Relaxed crystal structures

Li3SrMnN3 (R-3), relaxed in PBE:
{"group": "R-3", "cell": {"a": 5.841, "c": 19.063}, "sites": [["Li", "18f", 0.026, 0.3928, 0.3694], ["Sr", "6c", 0, 0, 0.1622], ["Mn", "6c", 0, 0, 0.4346], ["N", "18f", 0.0052, 0.2944, 0.5901]]}

Li3CaMnN3 (R-3), relaxed in PBE:
{"group": "R-3", "cell": {"a": 5.716, "c": 18.511}, "sites": [["Li", "18f", 0.024, 0.3918, 0.3712], ["Ca", "6c", 0, 0, 0.1622], ["Mn", "6c", 0, 0, 0.4378], ["N", "18f", 0.0058, 0.3016, 0.5866]]}

MnSiN2 (Pna21), relaxed in PBE:
{"group": "Pna2_1", "cell": {"a": 5.23, "b": 6.42, "c": 5.114}, "sites": [["Mn", "4a", 0.0776, 0.628, 0.99], ["Si", "4a", 0.0713, 0.1247, -0.0116], ["N", "4a", 0.0547, 0.0943, 0.3307], ["N", "4a", 0.1071, 0.6546, 0.3964]]}

MgMnSi2N4 (Pc), relaxed in PBE:
{"group": "Pc", "cell": {"a": 5.077, "b": 6.481, "c": 5.264, "beta": 89.94}, "sites": [["Mn", "2a", 0.99, 0.3878, 0.078], ["Mg", "2a", 0.4896, 0.1305, 0.9126], ["Si", "2a", 1.0002, 0.8782, 0.0667], ["Si", "2a", 0.494, 0.6267, 0.9237], ["N", "2a", 0.3434, 0.8476, 0.0429], ["N", "2a", 0.8387, 0.6614, 0.9405], ["N", "2a", 0.4072, 0.4077, 0.1033], ["N", "2a", 0.9085, 0.0985, 0.8893]]}

Li5MnN4 (Pmmn), relaxed in PBE:
{"group": "Pmmn", "origin": 1, "cell": {"a": 6.484, "b": 6.386, "c": 4.835}, "sites": [["Mn", "2a", 0, 0, 0.2805], ["Li", "2b", 0, 0.5, 0.3177], ["Li", "8g", 0.298, 0.2567, 0.2438], ["N", "4f", 0.2206, 0, 0.474], ["N", "4e", 0, 0.2218, 0.0854]]}

LiBe2MnN4 (Pmn21), relaxed in PBE:
{"group": "Pmn2_1", "cell": {"a": 6.027, "b": 5.025, "c": 4.756}, "sites": [["Be", "4b", 0.2452, 0.3322, 0], ["Li", "2a", 0.5, 0.8405, 0.9885], ["Mn", "2a", 0, 0.8162, 0.0027], ["N", "4b", 0.2212, 0.6581, 0.867], ["N", "2a", 0, 0.153, 0.9277], ["N", "2a", 0.5, 0.2272, 0.8561]]}

Be3MnN4 (Pmn21), relaxed in PBE:
{"group": "Pmn2_1", "cell": {"a": 5.743, "b": 4.962, "c": 4.644}, "sites": [["Be", "4b", 0.2501, 0.3332, 0], ["Be", "2a", 0.5, 0.8354, 0.9995], ["Mn", "2a", 0, 0.831, -0.0025], ["N", "4b", 0.2507, 0.6674, 0.8817], ["N", "2a", 0, 0.1632, 0.8835], ["N", "2a", 0.5, 0.171, 0.8723]]}

Li3BeMnN4 (P-42m), relaxed in PBE:
{"group": "P-42m", "cell": {"a": 4.684, "c": 4.416}, "sites": [["Mn", "1a", 0, 0, 0], ["Be", "1c", 0, 0, 0.5], ["Li", "1d", 0.5, 0.5, 0], ["Li", "2f", 0.5, 0, 0.5], ["N", "4n", 0.1995, 0.1995, 0.242]]}

Li3BeMnN4 (I-4), relaxed in PBE:
{"group": "I-4", "cell": {"a": 4.732, "c": 7.694}, "sites": [["Mn", "2a", 0, 0, 0], ["Be", "2d", 0, 0.5, 0.75], ["Li", "2c", 0, 0.5, 0.25], ["Li", "4e", 0, 0, 0.3331], ["N", "8g", 0.2345, 0.1698, 0.1309]]}

Mn(N3)2 (P-3m1), relaxed in PBE:
{"group": "P-3m1", "cell": {"a": 3.397, "c": 10.432}, "sites": [["Mn", "1a", 0, 0, 0], ["N", "2d", "1/3", "2/3", 0.108], ["N", "2d", "1/3", "2/3", 0.2274], ["N", "2d", "1/3", "2/3", 0.337]]}

Li4MnN5 (P-3), relaxed in PBE:
{"group": "P-3", "cell": {"a": 5.716, "c": 9.411}, "sites": [["Li", "6g", 0.3263, 0.0461, 0.0888], ["Li", "2d", "1/3", "2/3", 0.7333], ["Mn", "2d", "1/3", "2/3", 0.2059], ["N", "6g", 0.3486, 0.389, 0.1493], ["N", "2d", "1/3", "2/3", 0.3965], ["N", "2d", "1/3", "2/3", 0.5175]]}

Li9Mn2N8 (Pmm2), relaxed in PBE:
{"group": "Pmm2", "cell": {"a": 6.533, "b": 6.393, "c": 4.885}, "sites": [["Mn", "1a", 0, 0, 0.275], ["Mn", "1d", 0.5, 0.5, 0.7288], ["Li", "1b", 0, 0.5, 0.3216], ["Li", "4i", 0.2963, 0.2543, 0.2554], ["Li", "4i", 0.2124, 0.2274, 0.7642], ["N", "2e", 0.2127, 0, 0.4697], ["N", "2g", 0, 0.2242, 0.0831], ["N", "2f", 0.2819, 0.5, 0.5373], ["N", "2h", 0.5, 0.2896, 0.9372]]}

Li2MnBN4 (I-4), relaxed in PBE:
{"group": "I-4", "cell": {"a": 4.469, "c": 7.559}, "sites": [["Mn", "2a", 0, 0, 0], ["B", "2d", 0, 0.5, 0.75], ["Li", "2c", 0, 0.5, 0.25], ["Li", "2b", 0, 0, 0.5], ["N", "8g", 0.2677, 0.1589, 0.1288]]}
